Relaxed point defects in WZr3N6 (Ia-3)

Each is one defect in a periodic cell, named by the atoms that it adds and removes. Nearby atoms may have rearranged, and its site needn't be the most stable one. Unless it was free, the lattice is the bulk crystal's, which may come from another functional.

One N vacancy (N47W8Zr24, charge +3), loosely relaxed in r2SCAN:
79
Lattice="0 0 -9.9948 0 9.9948 0 9.9948 0 0" pbc="T T T"
Zr 9.95 7.559 -9.6
Zr 4.957 2.512 -9.502
N 8.478 8.849 -8.875
N 8.848 1.733 -8.793
N 1.053 3.351 -8.832
N 6.582 3.791 -8.806
N 1.687 6.173 -8.835
N 6.158 6.683 -8.757
N 3.856 8.284 -8.821
N 3.386 1.204 -8.619
N 8.783 6.146 -8.417
N 6.265 1.123 -8.347
N 3.694 3.85 -8.304
N 1.267 8.797 -8.286
W 2.266 2.629 -7.66
Zr 4.677 9.754 -7.66
W 7.562 2.368 -7.621
W 2.397 7.334 -7.602
Zr 0.296 5.041 -7.464
W 7.396 7.368 -7.506
Zr 5.356 4.944 -7.441
Zr 9.646 9.935 -7.45
N 6.33 8.811 -6.688
N 1.316 1.183 -6.597
N 8.758 3.864 -6.636
N 3.796 6.217 -6.592
N 8.337 1.231 -6.173
N 1.678 3.8 -6.21
N 6.729 6.195 -6.175
N 1.142 6.631 -6.247
N 8.936 8.417 -6.169
N 5.978 3.375 -6.132
N 3.639 9.031 -6.054
Zr 9.945 2.539 -5.427
Zr 5.031 7.577 -5.388
Zr 7.501 4.527 -5.007
Zr 2.533 5.419 -4.993
Zr 7.542 9.574 -5.014
Zr 2.434 0.274 -4.943
Zr 9.984 7.52 -4.597
Zr 5.067 2.622 -4.467
N 1.524 8.821 -3.906
N 6.729 1.219 -3.799
N 8.898 3.411 -3.818
N 3.396 3.827 -3.844
N 8.265 6.206 -3.842
N 3.835 6.715 -3.752
N 6.144 8.399 -3.801
N 1.126 1.714 -3.747
N 3.773 1.149 -3.484
N 1.219 6.167 -3.365
N 6.225 3.829 -3.292
N 8.757 8.81 -3.285
W 2.415 2.388 -2.602
Zr 9.588 4.949 -2.523
Zr 4.613 4.971 -2.452
W 2.56 7.371 -2.49
W 7.589 7.4 -2.534
Zr 0.399 9.92 -2.452
Zr 5.386 9.937 -2.538
W 7.413 2.371 -2.437
N 1.23 3.837 -1.685
N 3.752 8.845 -1.681
N 8.791 1.131 -1.626
N 6.193 6.145 -1.608
N 1.758 1.222 -1.18
N 6.155 1.707 -1.205
N 3.255 6.214 -1.163
N 8.816 6.672 -1.241
N 1.124 8.408 -1.172
N 3.937 3.428 -1.143
N 8.396 3.8 -1.134
N 6.541 8.834 -1.104
Zr 9.948 2.525 -0.522
Zr 5.028 7.543 -0.459
Zr 2.521 4.536 -0.109
Zr 7.511 0.331 -0.01
Zr 7.474 5.363 -0.014
Zr 2.498 9.578 -0.009

One N vacancy (N47W8Zr24, charge +1), loosely relaxed in r2SCAN:
79
Lattice="0 0 -9.9948 0 9.9948 0 9.9948 0 0" pbc="T T T"
Zr 7.484 0.354 -9.975
Zr 0.03 7.515 -9.575
Zr 4.967 2.522 -9.509
N 6.576 3.808 -8.855
N 1.618 6.18 -8.853
N 8.848 1.694 -8.79
N 1.087 3.317 -8.808
N 6.164 6.709 -8.769
N 3.867 8.307 -8.799
N 8.394 8.803 -8.829
N 3.349 1.213 -8.696
N 6.222 1.135 -8.379
N 1.236 8.851 -8.371
N 3.72 3.851 -8.316
N 8.764 6.157 -8.328
W 2.3 2.548 -7.646
W 7.462 7.399 -7.557
Zr 4.653 9.897 -7.553
W 7.636 2.415 -7.537
Zr 5.397 4.937 -7.47
Zr 0.418 5.087 -7.46
W 2.622 7.501 -7.52
Zr 9.632 9.923 -7.466
N 8.76 3.834 -6.706
N 3.786 6.171 -6.671
N 1.303 1.161 -6.612
N 6.222 8.836 -6.627
N 8.331 1.235 -6.166
N 6.061 3.372 -6.174
N 1.67 3.791 -6.159
N 6.679 6.211 -6.16
N 1.14 6.625 -6.19
N 8.892 8.422 -6.165
N 3.315 8.782 -6.164
Zr 0.011 2.543 -5.388
Zr 5.026 7.504 -5.393
Zr 7.494 4.557 -5.006
Zr 2.473 5.436 -4.995
Zr 7.466 9.567 -5.039
Zr 2.495 0.35 -4.943
Zr 5.084 2.534 -4.57
Zr 0.033 7.523 -4.607
N 3.349 3.766 -3.854
N 1.592 8.813 -3.88
N 6.71 1.205 -3.816
N 1.173 1.687 -3.763
N 8.905 3.443 -3.845
N 8.28 6.232 -3.839
N 3.842 6.642 -3.779
N 6.128 8.365 -3.798
N 3.792 1.151 -3.36
N 1.212 6.158 -3.357
N 6.207 3.822 -3.346
N 8.763 8.825 -3.267
W 2.568 2.495 -2.593
Zr 0.441 0 -2.472
Zr 4.613 4.985 -2.474
Zr 9.587 4.958 -2.518
W 2.536 7.428 -2.463
W 7.646 7.469 -2.533
Zr 5.424 9.927 -2.535
W 7.399 2.427 -2.409
N 3.773 8.83 -1.684
N 8.767 1.133 -1.649
N 1.204 3.862 -1.631
N 6.173 6.094 -1.576
N 6.141 1.712 -1.21
N 3.856 3.356 -1.203
N 8.355 3.782 -1.172
N 3.294 6.212 -1.171
N 8.82 6.669 -1.214
N 1.152 8.337 -1.213
N 1.648 1.191 -1.138
N 6.581 8.817 -1.116
Zr 9.983 2.489 -0.513
Zr 5.04 7.519 -0.465
Zr 2.469 4.593 -0.045
Zr 7.459 5.366 -0.021
Zr 2.466 9.594 -0.016

One N vacancy (N47W8Zr24, charge +2, atomic moments summing to 0.5 μB), loosely relaxed in r2SCAN:
79
Lattice="0 0 -9.9948 0 9.9948 0 9.9948 0 0" pbc="T T T"
Zr 7.501 0.354 -9.989
Zr 9.972 7.557 -9.593
Zr 4.973 2.529 -9.51
N 8.462 8.84 -8.876
N 8.846 1.717 -8.785
N 1.079 3.358 -8.806
N 6.573 3.807 -8.844
N 1.706 6.189 -8.825
N 6.167 6.691 -8.759
N 3.875 8.33 -8.823
N 3.343 1.215 -8.654
N 6.242 1.133 -8.359
N 8.788 6.16 -8.383
N 3.715 3.848 -8.303
N 1.262 8.82 -8.31
W 7.586 2.375 -7.564
W 2.307 2.54 -7.646
W 2.432 7.351 -7.554
Zr 4.649 9.801 -7.61
Zr 5.373 4.936 -7.467
Zr 0.353 5.017 -7.472
W 7.427 7.368 -7.496
Zr 9.634 9.924 -7.462
N 8.748 3.848 -6.678
N 6.292 8.818 -6.671
N 1.303 1.178 -6.603
N 3.792 6.197 -6.613
N 8.324 1.226 -6.175
N 6.033 3.359 -6.169
N 1.606 3.823 -6.154
N 6.72 6.199 -6.174
N 1.16 6.679 -6.243
N 8.911 8.396 -6.179
N 3.533 8.923 -6.094
Zr 9.979 2.558 -5.412
Zr 5.015 7.557 -5.395
Zr 2.473 0.308 -4.952
Zr 7.489 4.527 -5.009
Zr 2.5 5.402 -4.996
Zr 7.514 9.563 -5.01
Zr 0 7.537 -4.582
Zr 5.059 2.59 -4.526
N 1.546 8.836 -3.904
N 6.712 1.215 -3.813
N 1.158 1.718 -3.75
N 8.894 3.418 -3.829
N 3.382 3.801 -3.848
N 8.263 6.214 -3.843
N 3.834 6.69 -3.757
N 6.131 8.385 -3.798
N 3.783 1.146 -3.425
N 1.209 6.163 -3.385
N 6.209 3.826 -3.33
N 8.758 8.82 -3.284
W 2.462 2.407 -2.588
Zr 4.606 4.953 -2.465
Zr 9.592 4.953 -2.53
W 2.579 7.387 -2.484
W 7.59 7.404 -2.525
Zr 0.412 9.946 -2.458
Zr 5.411 9.94 -2.538
W 7.418 2.397 -2.423
N 1.218 3.851 -1.658
N 3.754 8.83 -1.703
N 8.787 1.148 -1.64
N 6.193 6.139 -1.613
N 1.73 1.222 -1.161
N 6.157 1.713 -1.211
N 3.905 3.399 -1.163
N 8.373 3.79 -1.157
N 3.267 6.209 -1.168
N 8.824 6.673 -1.236
N 1.13 8.394 -1.186
N 6.557 8.828 -1.104
Zr 9.965 2.528 -0.497
Zr 5.031 7.543 -0.449
Zr 2.51 4.544 -0.069
Zr 7.472 5.375 -0.006
Zr 2.485 9.571 -0.011

One Zr vacancy (N48W8Zr23, charge -4), loosely relaxed in r2SCAN:
79
Lattice="0 0 -9.9948 0 9.9948 0 9.9948 0 0" pbc="T T T"
Zr 7.534 0.441 -9.982
Zr 2.513 4.606 -9.904
Zr 7.544 5.403 -9.94
Zr 2.563 9.545 -9.943
Zr 0.014 7.447 -9.571
Zr 4.964 2.441 -9.538
N 1.564 6.187 -8.898
N 3.726 8.061 -8.853
N 3.265 1.259 -8.846
N 8.856 1.639 -8.779
N 1.123 3.397 -8.82
N 6.639 3.773 -8.844
N 6.141 6.647 -8.804
N 8.333 8.789 -8.844
N 3.811 3.879 -8.382
N 8.785 6.094 -8.434
N 6.245 1.171 -8.318
N 1.206 8.85 -8.317
Zr 9.559 0 -7.504
W 2.549 2.354 -7.515
W 7.345 2.388 -7.484
Zr 0.389 5.001 -7.5
Zr 5.423 5.004 -7.502
W 2.536 7.643 -7.483
W 7.347 7.614 -7.481
N 1.207 1.144 -6.68
N 6.24 8.827 -6.676
N 8.778 3.887 -6.567
N 3.816 6.121 -6.599
N 8.326 1.199 -6.152
N 6.143 3.346 -6.195
N 6.644 6.221 -6.156
N 1.124 6.597 -6.177
N 8.851 8.343 -6.221
N 3.262 8.737 -6.154
N 3.731 1.923 -6.148
N 1.563 3.809 -6.096
Zr 4.948 7.555 -5.459
Zr 0.016 2.549 -5.438
Zr 2.564 0.448 -5.052
Zr 2.506 5.387 -5.087
Zr 7.54 4.592 -5.04
Zr 7.55 9.55 -5.001
Zr 4.959 2.515 -4.562
Zr 9.981 7.482 -4.62
N 8.422 6.186 -3.902
N 6.744 1.225 -3.819
N 1.201 1.63 -3.798
N 8.853 3.306 -3.756
N 3.388 3.812 -3.839
N 3.844 6.707 -3.785
N 6.161 8.362 -3.806
N 1.713 8.772 -3.839
N 3.879 1.065 -3.479
N 8.834 8.887 -3.406
N 6.229 3.822 -3.272
N 1.224 6.161 -3.261
W 7.479 2.463 -2.574
W 2.428 7.438 -2.579
Zr 5.404 0.006 -2.498
Zr 4.551 4.974 -2.503
Zr 9.522 5.005 -2.493
Zr 0.447 9.987 -2.506
W 2.398 2.545 -2.414
W 7.431 7.506 -2.429
N 1.219 3.842 -1.741
N 6.228 6.17 -1.738
N 8.818 1.131 -1.61
N 3.875 8.922 -1.528
N 1.711 1.233 -1.159
N 6.147 1.62 -1.189
N 3.842 3.302 -1.213
N 3.378 6.187 -1.168
N 8.856 6.681 -1.248
N 1.196 8.386 -1.201
N 6.745 8.763 -1.177
N 8.418 3.815 -1.104
Zr 9.969 2.519 -0.371
Zr 4.955 7.48 -0.437

One W vacancy (N48W7Zr24, charge -6), loosely relaxed in r2SCAN:
79
Lattice="0 0 -9.9948 0 9.9948 0 9.9948 0 0" pbc="T T T"
Zr 7.515 0.441 -9.961
Zr 7.541 5.428 -9.967
Zr 2.57 9.592 -9.971
Zr 2.477 4.588 -9.949
Zr 4.955 2.522 -9.586
Zr 0.034 7.51 -9.552
N 3.653 1.046 -9.097
N 0.902 3.65 -8.946
N 8.884 1.63 -8.773
N 6.767 3.805 -8.83
N 1.651 6.261 -8.827
N 6.181 6.67 -8.808
N 3.836 8.223 -8.8
N 8.336 8.776 -8.842
N 3.952 4.097 -8.644
N 1.223 8.88 -8.366
N 6.266 1.165 -8.347
N 8.787 6.17 -8.32
Zr 5.402 4.974 -7.56
Zr 4.591 0.045 -7.521
W 7.497 2.498 -7.495
Zr 0.411 4.952 -7.467
W 2.501 7.497 -7.496
W 7.498 7.496 -7.496
Zr 9.595 0.024 -7.428
N 6.21 8.82 -6.67
N 8.73 3.831 -6.643
N 3.779 6.11 -6.624
N 1.051 0.9 -6.346
N 8.228 1.192 -6.16
N 6.113 3.367 -6.217
N 1.165 6.767 -6.19
N 8.816 8.322 -6.182
N 3.351 8.731 -6.162
N 6.661 6.216 -6.147
N 4.1 1.349 -6.045
N 1.35 3.949 -5.894
Zr 0.048 2.474 -5.405
Zr 4.966 7.48 -5.438
Zr 2.525 0.409 -5.042
Zr 7.483 4.556 -5.03
Zr 2.431 5.401 -5.021
Zr 7.456 9.564 -5.023
Zr 4.975 2.431 -4.593
Zr 0.029 7.538 -4.566
N 3.369 3.777 -3.883
N 8.331 6.217 -3.863
N 6.673 1.184 -3.814
N 8.822 3.324 -3.786
N 3.847 6.659 -3.779
N 6.134 8.328 -3.776
N 1.676 8.785 -3.821
N 1.167 1.649 -3.73
N 6.217 3.844 -3.336
N 1.186 6.18 -3.323
N 8.778 8.861 -3.33
N 3.807 1.163 -3.228
Zr 0.443 0.034 -2.481
Zr 5.429 0.026 -2.455
W 2.499 2.5 -2.498
W 7.498 2.499 -2.498
Zr 4.559 4.965 -2.513
Zr 9.566 4.971 -2.541
W 2.5 7.496 -2.498
W 7.498 7.497 -2.499
N 1.194 3.834 -1.769
N 8.779 1.151 -1.66
N 6.219 6.131 -1.665
N 3.816 8.812 -1.671
N 3.835 3.349 -1.265
N 6.175 1.673 -1.211
N 8.324 3.813 -1.181
N 3.326 6.207 -1.174
N 8.863 6.663 -1.219
N 1.154 8.333 -1.217
N 1.633 1.22 -1.111
N 6.665 8.775 -1.133
Zr 0.026 2.565 -0.403
Zr 4.974 7.454 -0.431

One W vacancy (N48W7Zr24, charge -5, atomic moments summing to 0.7 μB), loosely relaxed in r2SCAN:
79
Lattice="0 0 -9.9948 0 9.9948 0 9.9948 0 0" pbc="T T T"
Zr 7.517 0.437 -9.966
Zr 2.473 4.592 -9.96
Zr 7.54 5.429 -9.973
Zr 2.567 9.588 -9.974
Zr 4.963 2.518 -9.59
Zr 0.029 7.512 -9.556
N 3.653 1.047 -9.097
N 0.906 3.648 -8.942
N 8.881 1.636 -8.773
N 6.763 3.803 -8.83
N 1.652 6.263 -8.832
N 6.179 6.67 -8.806
N 3.837 8.229 -8.798
N 8.337 8.776 -8.843
N 3.951 4.098 -8.648
N 1.222 8.878 -8.359
N 6.266 1.162 -8.346
N 8.784 6.172 -8.32
Zr 5.408 4.977 -7.558
Zr 4.595 0.035 -7.523
W 7.496 2.497 -7.496
Zr 0.407 4.96 -7.473
W 2.5 7.497 -7.498
W 7.498 7.497 -7.495
Zr 9.59 0.022 -7.43
N 6.212 8.82 -6.67
N 8.732 3.835 -6.643
N 3.779 6.113 -6.631
N 1.052 0.901 -6.345
N 8.232 1.195 -6.16
N 6.115 3.361 -6.217
N 1.165 6.76 -6.191
N 8.819 8.325 -6.183
N 3.351 8.73 -6.16
N 6.661 6.216 -6.147
N 4.098 1.346 -6.047
N 1.346 3.95 -5.892
Zr 0.036 2.472 -5.4
Zr 4.972 7.479 -5.435
Zr 2.523 0.405 -5.032
Zr 7.479 4.559 -5.025
Zr 2.435 5.407 -5.017
Zr 7.456 9.563 -5.018
Zr 4.978 2.43 -4.589
Zr 0.023 7.537 -4.565
N 3.363 3.776 -3.882
N 8.333 6.217 -3.862
N 6.673 1.186 -3.817
N 8.821 3.325 -3.783
N 3.848 6.66 -3.779
N 6.135 8.329 -3.775
N 1.676 8.782 -3.821
N 1.164 1.649 -3.73
N 6.217 3.844 -3.336
N 1.188 6.177 -3.324
N 8.777 8.859 -3.332
N 3.806 1.163 -3.231
Zr 0.439 0.027 -2.479
Zr 5.43 0.021 -2.456
W 2.499 2.499 -2.499
W 7.498 2.499 -2.497
Zr 4.562 4.971 -2.517
Zr 9.566 4.976 -2.538
W 2.5 7.496 -2.497
W 7.498 7.496 -2.499
N 1.197 3.833 -1.767
N 8.781 1.152 -1.657
N 6.22 6.132 -1.664
N 3.815 8.816 -1.669
N 3.838 3.351 -1.264
N 6.175 1.672 -1.212
N 8.325 3.811 -1.178
N 3.327 6.209 -1.175
N 8.862 6.662 -1.22
N 1.153 8.333 -1.217
N 1.638 1.221 -1.115
N 6.665 8.774 -1.135
Zr 0.025 2.567 -0.404
Zr 4.979 7.455 -0.432

One interstitial N atom (N49W8Zr24, charge +1), loosely relaxed in r2SCAN:
81
Lattice="0 0 -9.9948 0 9.9948 0 9.9948 0 0" pbc="T T T"
Zr 9.961 7.551 -9.59
Zr 4.967 2.538 -9.506
N 3.79 8.227 -8.864
N 8.444 8.839 -8.866
N 8.844 1.731 -8.773
N 1.073 3.366 -8.818
N 6.557 3.821 -8.84
N 1.668 6.191 -8.832
N 6.146 6.711 -8.763
N 3.304 1.183 -8.741
N 6.228 1.14 -8.381
N 8.764 6.157 -8.38
N 3.708 3.83 -8.307
N 1.233 8.817 -8.3
W 2.297 2.445 -7.699
Zr 4.749 9.713 -7.691
W 7.604 2.411 -7.553
W 2.44 7.397 -7.583
Zr 0.37 5.021 -7.468
W 7.415 7.337 -7.531
Zr 9.599 9.925 -7.453
Zr 5.361 4.925 -7.441
N 8.746 3.852 -6.702
N 6.286 8.8 -6.653
N 1.274 1.15 -6.61
N 3.782 6.161 -6.591
N 4.55 1.245 -6.174
N 8.288 1.241 -6.171
N 6.722 6.211 -6.166
N 1.137 6.662 -6.231
N 8.907 8.438 -6.151
N 3.473 8.852 -6.162
N 3.728 2.178 -6.145
N 6.087 3.461 -6.117
N 1.541 3.832 -6.147
Zr 9.975 2.575 -5.41
Zr 4.993 7.543 -5.406
Zr 7.505 4.549 -5.004
Zr 2.47 5.387 -5.024
Zr 7.48 9.577 -5.01
Zr 2.482 0.286 -4.949
Zr 0.004 7.551 -4.597
Zr 5.048 2.574 -4.493
N 1.547 8.838 -3.901
N 6.757 1.217 -3.766
N 1.172 1.711 -3.779
N 8.924 3.45 -3.835
N 3.334 3.832 -3.773
N 8.272 6.239 -3.836
N 3.826 6.696 -3.76
N 6.108 8.393 -3.797
N 1.201 6.175 -3.372
N 3.772 1.156 -3.344
N 6.253 3.858 -3.268
N 8.74 8.829 -3.276
W 2.463 2.448 -2.615
Zr 9.598 4.958 -2.506
W 2.562 7.369 -2.52
W 7.601 7.423 -2.543
Zr 5.407 9.946 -2.513
Zr 0.399 9.978 -2.454
W 7.382 2.433 -2.417
Zr 4.603 4.96 -2.435
N 3.746 8.833 -1.704
N 8.788 1.146 -1.609
N 1.218 3.864 -1.65
N 6.181 6.146 -1.596
N 1.682 1.216 -1.166
N 6.148 1.73 -1.201
N 3.243 6.21 -1.175
N 8.808 6.687 -1.231
N 1.086 8.407 -1.184
N 3.91 3.418 -1.142
N 8.398 3.82 -1.131
N 6.52 8.858 -1.068
Zr 9.973 2.527 -0.495
Zr 5.003 7.536 -0.477
Zr 2.5 4.551 -0.052
Zr 2.457 9.561 -0.051
Zr 7.504 0.366 0
Zr 7.46 5.369 -0.021

One interstitial N atom (N49W8Zr24, charge +3), loosely relaxed in r2SCAN:
81
Lattice="0 0 -9.9948 0 9.9948 0 9.9948 0 0" pbc="T T T"
Zr 7.467 5.369 -9.986
Zr 2.495 9.58 -9.961
Zr 9.97 7.537 -9.594
Zr 4.972 2.514 -9.543
N 8.448 8.811 -8.872
N 3.325 1.23 -8.754
N 8.925 1.653 -8.807
N 1.093 3.36 -8.808
N 6.585 3.783 -8.779
N 1.684 6.194 -8.804
N 6.122 6.649 -8.753
N 3.855 8.347 -8.778
N 6.281 1.094 -8.486
N 8.769 6.14 -8.401
N 3.712 3.866 -8.333
N 1.24 8.814 -8.3
W 7.686 2.375 -7.663
W 2.293 2.564 -7.613
Zr 5.312 5.042 -7.553
Zr 0.324 5.043 -7.474
W 2.432 7.384 -7.541
Zr 4.627 9.892 -7.527
Zr 9.613 9.886 -7.463
W 7.424 7.372 -7.436
N 8.695 3.817 -6.696
N 6.254 8.775 -6.705
N 1.269 1.177 -6.633
N 3.751 6.161 -6.595
N 5.277 1.895 -6.336
N 8.308 1.199 -6.214
N 3.977 1.785 -6.223
N 5.864 3.107 -6.246
N 1.581 3.813 -6.17
N 6.665 6.125 -6.191
N 1.12 6.667 -6.228
N 8.83 8.326 -6.19
N 3.467 8.848 -6.095
Zr 9.947 2.536 -5.428
Zr 4.96 7.537 -5.398
Zr 2.501 0.345 -4.98
Zr 2.46 5.414 -4.98
Zr 7.471 9.566 -5.022
Zr 7.482 4.534 -4.918
Zr 9.991 7.534 -4.577
Zr 4.88 2.611 -4.253
N 1.552 8.842 -3.909
N 6.741 1.211 -3.781
N 1.133 1.711 -3.763
N 8.903 3.438 -3.837
N 3.321 3.857 -3.801
N 8.232 6.199 -3.845
N 6.1 8.395 -3.825
N 3.792 6.711 -3.746
N 3.749 1.125 -3.348
N 6.216 3.897 -3.317
N 1.172 6.188 -3.348
N 8.736 8.83 -3.308
W 2.315 2.446 -2.501
Zr 9.559 4.984 -2.527
W 2.536 7.43 -2.465
W 7.552 7.433 -2.494
Zr 0.4 9.935 -2.486
Zr 5.38 9.92 -2.541
W 7.42 2.357 -2.429
Zr 4.583 5.044 -2.435
N 1.211 3.856 -1.678
N 3.742 8.843 -1.661
N 8.786 1.157 -1.641
N 6.181 6.164 -1.599
N 1.688 1.231 -1.156
N 6.138 1.72 -1.237
N 3.901 3.433 -1.166
N 8.798 6.697 -1.243
N 1.111 8.408 -1.183
N 8.398 3.817 -1.127
N 3.253 6.243 -1.137
N 6.557 8.803 -1.138
Zr 9.943 2.546 -0.494
Zr 5.004 7.554 -0.403
Zr 7.505 0.303 -0.027
Zr 2.535 4.566 -0.041

One interstitial N atom (N49W8Zr24, charge -1), loosely relaxed in r2SCAN:
81
Lattice="0 0 -9.9948 0 9.9948 0 9.9948 0 0" pbc="T T T"
Zr 4.954 2.52 -9.584
Zr 0.008 7.488 -9.603
N 3.364 1.199 -8.872
N 1.568 6.179 -8.878
N 8.824 1.71 -8.77
N 1.166 3.263 -8.76
N 6.621 3.804 -8.821
N 6.133 6.701 -8.798
N 3.839 8.273 -8.816
N 8.344 8.787 -8.838
N 8.749 6.139 -8.356
N 1.212 8.84 -8.388
N 6.213 1.166 -8.323
N 3.752 3.841 -8.31
W 7.434 7.465 -7.65
W 7.533 2.444 -7.602
W 2.558 7.561 -7.614
Zr 4.591 0.014 -7.508
W 2.446 2.548 -7.52
Zr 0.388 5.028 -7.48
Zr 5.402 4.962 -7.443
Zr 9.594 9.966 -7.447
N 3.767 6.137 -6.656
N 6.194 8.768 -6.732
N 1.193 1.111 -6.61
N 8.776 3.854 -6.642
N 8.293 1.242 -6.167
N 3.828 1.732 -6.192
N 6.643 6.211 -6.154
N 1.06 6.556 -6.186
N 8.851 8.444 -6.175
N 3.169 8.723 -6.244
N 6.096 3.425 -6.141
N 1.659 3.765 -6.149
N 4.669 0.735 -5.542
Zr 4.998 7.482 -5.458
Zr 9.972 2.504 -5.428
Zr 7.397 9.592 -5.118
Zr 2.552 0.375 -4.977
Zr 7.513 4.581 -5.046
Zr 2.47 5.443 -5.041
Zr 0.01 7.542 -4.641
Zr 5.054 2.56 -4.546
N 8.315 6.243 -3.857
N 1.584 8.828 -3.883
N 6.789 1.222 -3.76
N 1.19 1.716 -3.791
N 8.864 3.371 -3.784
N 3.336 3.83 -3.843
N 3.801 6.72 -3.809
N 6.125 8.351 -3.82
N 6.234 3.85 -3.269
N 1.198 6.188 -3.33
N 8.736 8.859 -3.308
N 3.789 1.264 -3.104
W 2.506 2.501 -2.619
W 7.6 7.528 -2.609
Zr 0.418 0.028 -2.467
W 7.435 2.507 -2.523
Zr 4.569 5.022 -2.452
Zr 9.57 4.978 -2.467
W 2.476 7.425 -2.537
Zr 5.441 9.974 -2.499
N 3.792 8.878 -1.669
N 8.802 1.132 -1.583
N 1.185 3.918 -1.585
N 6.156 6.131 -1.609
N 1.625 1.236 -1.153
N 6.16 1.684 -1.193
N 3.896 3.47 -1.169
N 3.261 6.253 -1.185
N 8.807 6.676 -1.235
N 1.116 8.393 -1.231
N 8.375 3.814 -1.119
N 6.617 8.818 -1.139
Zr 5.011 7.538 -0.5
Zr 0.006 2.522 -0.447
Zr 7.46 5.396 -0.053
Zr 2.48 9.622 -0.07
Zr 7.496 0.413 -0.048
Zr 2.477 4.586 -0.012

One interstitial N atom (N49W8Zr24, charge -3), loosely relaxed in r2SCAN:
81
Lattice="0 0 -9.9948 0 9.9948 0 9.9948 0 0" pbc="T T T"
Zr 7.462 5.457 -9.926
Zr 2.327 9.612 -9.863
Zr 4.961 2.488 -9.631
Zr 9.863 7.668 -9.612
N 3.351 1.17 -8.857
N 6.574 3.78 -8.881
N 1.666 6.198 -8.89
N 8.719 1.912 -8.805
N 1.142 3.347 -8.823
N 6.066 6.564 -8.822
N 3.773 8.329 -8.789
N 8.084 8.803 -8.719
N 6.199 1.107 -8.329
N 3.752 3.814 -8.327
N 8.79 6.222 -8.331
N 1.192 8.717 -8.083
Zr 9.611 0.132 -7.668
W 7.349 2.374 -7.571
W 2.431 7.346 -7.625
W 2.534 2.539 -7.459
Zr 0.364 4.963 -7.507
Zr 5.397 5.012 -7.493
Zr 4.541 9.926 -7.462
W 7.623 7.567 -7.347
N 1.171 1.141 -6.648
N 8.823 3.93 -6.565
N 3.779 6.137 -6.614
N 6.217 8.88 -6.574
N 8.33 1.206 -6.223
N 3.815 1.669 -6.245
N 6.138 3.382 -6.218
N 1.672 3.752 -6.18
N 1.115 6.572 -6.215
N 8.89 8.329 -6.199
N 6.614 6.216 -6.137
N 3.435 8.822 -6.064
Zr 9.923 2.533 -5.457
Zr 4.985 7.491 -5.397
Zr 2.488 0.364 -5.036
Zr 7.491 4.596 -5.013
Zr 2.505 5.398 -4.984
Zr 7.509 9.631 -4.963
Zr 5.011 2.504 -4.601
Zr 0.073 7.462 -4.541
N 6.56 1.173 -3.933
N 3.382 3.779 -3.859
N 1.107 1.667 -3.799
N 8.881 3.423 -3.782
N 8.325 6.243 -3.817
N 3.859 6.613 -3.779
N 6.181 8.325 -3.752
N 1.664 8.79 -3.774
N 3.779 1.115 -3.423
N 6.218 3.857 -3.382
N 1.174 6.065 -3.433
N 8.825 8.853 -3.347
W 2.375 2.427 -2.651
Zr 5.456 0.069 -2.534
Zr 4.6 4.984 -2.504
Zr 9.633 5.033 -2.489
W 7.464 7.458 -2.541
W 7.567 2.648 -2.373
W 2.649 7.62 -2.427
Zr 0.386 9.864 -2.329
N 8.806 1.279 -1.915
N 1.206 3.773 -1.664
N 6.245 6.181 -1.669
N 3.797 8.889 -1.667
N 1.913 1.191 -1.279
N 6.223 1.665 -1.208
N 3.931 3.433 -1.174
N 8.856 6.647 -1.173
N 1.278 8.084 -1.193
N 8.328 3.797 -1.108
N 3.423 6.216 -1.116
N 6.646 8.826 -1.14
Zr 0.133 2.328 -0.386
Zr 5.036 7.508 -0.367
Zr 7.669 0.383 -0.135
Zr 2.534 4.539 -0.071
N 0.001 0 0

One interstitial N atom (N49W8Zr24, charge +2, atomic moments summing to 0.7 μB), loosely relaxed in r2SCAN:
81
Lattice="0 0 -9.9948 0 9.9948 0 9.9948 0 0" pbc="T T T"
Zr 7.472 5.378 -9.988
Zr 2.491 9.579 -9.974
Zr 9.972 7.539 -9.591
Zr 4.973 2.521 -9.548
N 8.448 8.807 -8.878
N 3.32 1.235 -8.773
N 8.915 1.655 -8.808
N 1.105 3.369 -8.805
N 6.595 3.789 -8.819
N 1.696 6.2 -8.807
N 6.129 6.649 -8.751
N 3.861 8.358 -8.766
N 6.291 1.098 -8.49
N 8.774 6.14 -8.401
N 3.727 3.872 -8.347
N 1.238 8.821 -8.304
W 7.663 2.378 -7.662
W 2.3 2.51 -7.594
W 2.455 7.393 -7.557
Zr 0.339 5.035 -7.474
Zr 5.313 4.995 -7.543
Zr 9.593 9.882 -7.469
Zr 4.614 9.966 -7.486
W 7.406 7.365 -7.435
N 8.686 3.822 -6.699
N 6.245 8.786 -6.716
N 1.245 1.173 -6.648
N 3.759 6.17 -6.602
N 5.207 1.895 -6.32
N 5.878 3.135 -6.26
N 8.299 1.199 -6.213
N 3.843 1.88 -6.192
N 1.553 3.816 -6.152
N 6.666 6.133 -6.181
N 1.13 6.671 -6.229
N 8.83 8.333 -6.184
N 3.472 8.874 -6.081
Zr 9.934 2.546 -5.428
Zr 4.959 7.544 -5.404
Zr 2.501 0.375 -4.971
Zr 2.461 5.402 -4.988
Zr 7.471 9.571 -5.016
Zr 7.456 4.515 -4.93
Zr 0.002 7.534 -4.58
Zr 4.937 2.55 -4.288
N 1.562 8.837 -3.901
N 6.742 1.211 -3.766
N 1.141 1.714 -3.772
N 8.895 3.438 -3.841
N 3.318 3.835 -3.796
N 8.231 6.193 -3.849
N 3.8 6.699 -3.751
N 6.098 8.392 -3.827
N 1.177 6.177 -3.355
N 3.757 1.119 -3.321
N 6.213 3.887 -3.307
N 8.74 8.83 -3.307
W 2.349 2.468 -2.525
Zr 9.562 4.978 -2.534
W 2.546 7.422 -2.476
W 7.557 7.42 -2.498
Zr 0.411 9.938 -2.482
Zr 5.393 9.911 -2.533
W 7.433 2.371 -2.398
Zr 4.583 5.013 -2.449
N 1.214 3.856 -1.677
N 3.747 8.832 -1.661
N 8.793 1.159 -1.643
N 6.182 6.162 -1.603
N 1.678 1.229 -1.158
N 6.147 1.715 -1.225
N 3.895 3.415 -1.168
N 8.808 6.695 -1.247
N 1.116 8.399 -1.183
N 8.399 3.812 -1.137
N 3.257 6.231 -1.144
N 6.559 8.796 -1.13
Zr 9.974 2.537 -0.483
Zr 5.002 7.548 -0.4
Zr 7.511 0.304 -0.023
Zr 2.536 4.559 -0.026
